Relaxed surfaces of BaHfP2 (R-3m)

Miller indices refer to the conventional cell with roughly a = 4.0 Å, c = 21.2 Å. A slab's termination, or an adsorbate's site, needn't be the most stable one. Unless it was free, the lattice is the bulk crystal's, which may come from another functional.

A (10-14) slab (5 Ba, 5 Hf and 10 P atoms), relaxed in r2SCAN:
20
Lattice="3.9659 0 0 0 8.548 0 0 0 27.8286" pbc="T T F"
Ba 1.983 2.954 7.857
P 0 5.571 7.95
P 0 0.52 8.308
Hf 1.983 7.261 8.42
P 1.983 7.35 10.908
Hf 0 0.643 10.993
Ba 0 4.813 11.016
P 1.983 2.401 11.167
P 0 0.645 13.682
Hf 1.983 2.434 13.914
Ba 1.983 6.708 13.914
P 0 4.223 14.146
P 1.983 2.467 16.661
Ba 0 0.055 16.812
Hf 0 4.225 16.836
P 1.983 6.066 16.921
Hf 1.983 6.155 19.409
P 0 4.348 19.521
P 0 7.845 19.879
Ba 1.983 1.914 19.971

A (01-12) slab (10 Ba, 10 Hf and 20 P atoms), relaxed in r2SCAN:
40
Lattice="7.9318 0 0 3.9659 7.5723 0 0 0 31.9273" pbc="T T F"
P 7.925 6.798 8.062
P 3.959 5.437 8.629
Ba 7.925 1.485 9.162
Ba 3.959 2.081 9.228
Hf 6.229 5.995 9.72
Hf 9.62 5.995 9.72
P 7.925 4.554 10.892
P 3.959 4.895 10.862
P 2.009 0.43 11.191
P 5.909 0.43 11.191
Ba 2.003 3.125 12.715
Ba 5.915 3.125 12.715
Hf 3.959 6.98 12.791
Hf 7.925 6.983 12.861
P 5.936 5.923 14.195
P 9.913 5.923 14.195
P 7.925 1.41 14.438
P 3.959 1.397 14.461
Hf 1.976 0.38 15.95
Hf 5.942 0.38 15.95
Ba 3.959 4.166 15.95
Ba 7.925 4.166 15.95
P 3.959 6.936 17.438
P 7.925 6.922 17.461
P 1.981 2.41 17.704
P 5.936 2.41 17.704
Hf 7.925 1.349 19.039
Hf 3.959 1.352 19.109
Ba 5.915 5.208 19.184
Ba 9.935 5.208 19.184
P 1.943 0.33 20.708
P 5.975 0.33 20.708
P 3.959 3.437 21.038
P 7.925 3.778 21.007
Hf 1.688 2.338 22.179
Hf 6.229 2.338 22.179
Ba 3.959 6.251 22.671
Ba 7.925 6.847 22.737
P 3.959 2.896 23.27
P 7.925 1.535 23.837

A (10-17) slab (14 Ba, 14 Hf and 28 P atoms), relaxed in r2SCAN:
56
Lattice="7.9318 0 0 -1.983 10.7852 0 0 0 31.8897" pbc="T T F"
Ba 5.95 10.23 7.873
P 0.007 8.337 8.824
P 3.961 8.34 8.829
P 0.003 4.91 9.392
P 3.965 4.941 9.398
Hf 1.982 6.713 9.399
Hf 5.954 6.677 9.435
Ba 2.019 2.55 10.061
Ba 5.915 2.537 10.067
P 0.001 0.231 10.905
P 3.967 0.229 11.013
Hf 0.02 9.266 11.323
Hf 3.947 9.267 11.321
P 1.983 7.475 11.766
P 5.951 7.466 11.802
Ba 0.004 5.066 12.577
Ba 3.963 5.073 12.581
P 1.984 2.762 13.315
P 5.95 2.766 13.308
Hf 0.002 0.987 13.583
Hf 3.966 0.967 13.551
P -0.014 9.986 13.881
P 3.981 9.985 13.886
Ba 1.983 7.66 14.866
Ba 5.949 7.665 14.86
P 0.002 5.335 15.738
P 3.963 5.333 15.714
Hf 1.994 3.539 15.945
Hf 5.937 3.541 15.945
P -0.002 1.744 16.151
P 3.968 1.746 16.176
Ba 0 10.199 17.03
Ba 3.966 10.204 17.023
P 1.968 7.88 18.003
P 5.963 7.878 18.009
Hf -0.002 6.092 18.307
Hf 3.966 6.113 18.339
P 1.982 4.314 18.582
P 5.948 4.317 18.574
Ba -0.004 2.013 19.313
Ba 3.968 2.006 19.309
P -0.003 10.398 20.088
P 3.966 10.39 20.124
Hf 2.001 8.598 20.569
Hf 5.929 8.599 20.566
P 3.965 6.85 20.877
P -0.001 6.849 20.985
Ba 2.017 4.542 21.823
Ba 5.913 4.53 21.828
Hf 1.978 0.403 22.455
Hf 5.949 0.366 22.491
P 3.967 2.139 22.492
P -0.003 2.169 22.498
P 1.988 9.525 23.06
P 5.942 9.528 23.065
Ba -0.001 7.634 24.017

A (10-11) slab (10 Ba, 10 Hf and 20 P atoms), relaxed in r2SCAN with the first 18 atoms held:
40
Lattice="7.5723 0 0 2.0771 7.655 0 0 0 31.9754" pbc="T T F"
Hf 4.825 0.746 12.988
Hf 5.863 4.573 12.988
P 6.856 2.249 13.899
P 7.895 6.076 13.899
Ba 2.077 3.546 14.684
Ba 3.116 7.373 14.684
P 3.832 1.015 15.47
P 4.87 4.842 15.47
Hf 5.863 2.518 16.38
Hf 6.902 6.346 16.38
P 6.856 0.194 17.291
P 7.895 4.022 17.291
Ba 2.077 1.491 18.077
Ba 3.116 5.319 18.077
P 4.87 2.788 18.862
P 5.909 6.615 18.862
Hf 5.863 0.464 19.773
Hf 6.902 4.291 19.773
Ba 1.348 3.743 7.724
Ba 2.387 7.571 7.723
P 2.848 1.282 8.641
P 3.886 5.11 8.641
Hf 4.699 2.835 9.824
Hf 5.737 6.662 9.824
P 5.82 0.476 10.282
P 6.859 4.303 10.282
Ba 0.935 1.802 11.263
Ba 1.973 5.629 11.263
P 3.795 3.08 12.108
P 4.833 6.908 12.109
P 7.936 1.929 20.648
P 9.01 5.796 20.643
Ba 3.101 3.208 21.665
P 5.712 4.668 22.122
P 4.877 0.7 22.365
Ba 3.878 7.194 22.405
Hf 7.839 5.815 22.847
Hf 6.9 2.537 22.855
P 6.377 0.334 24.013
P 1.102 3.796 23.994
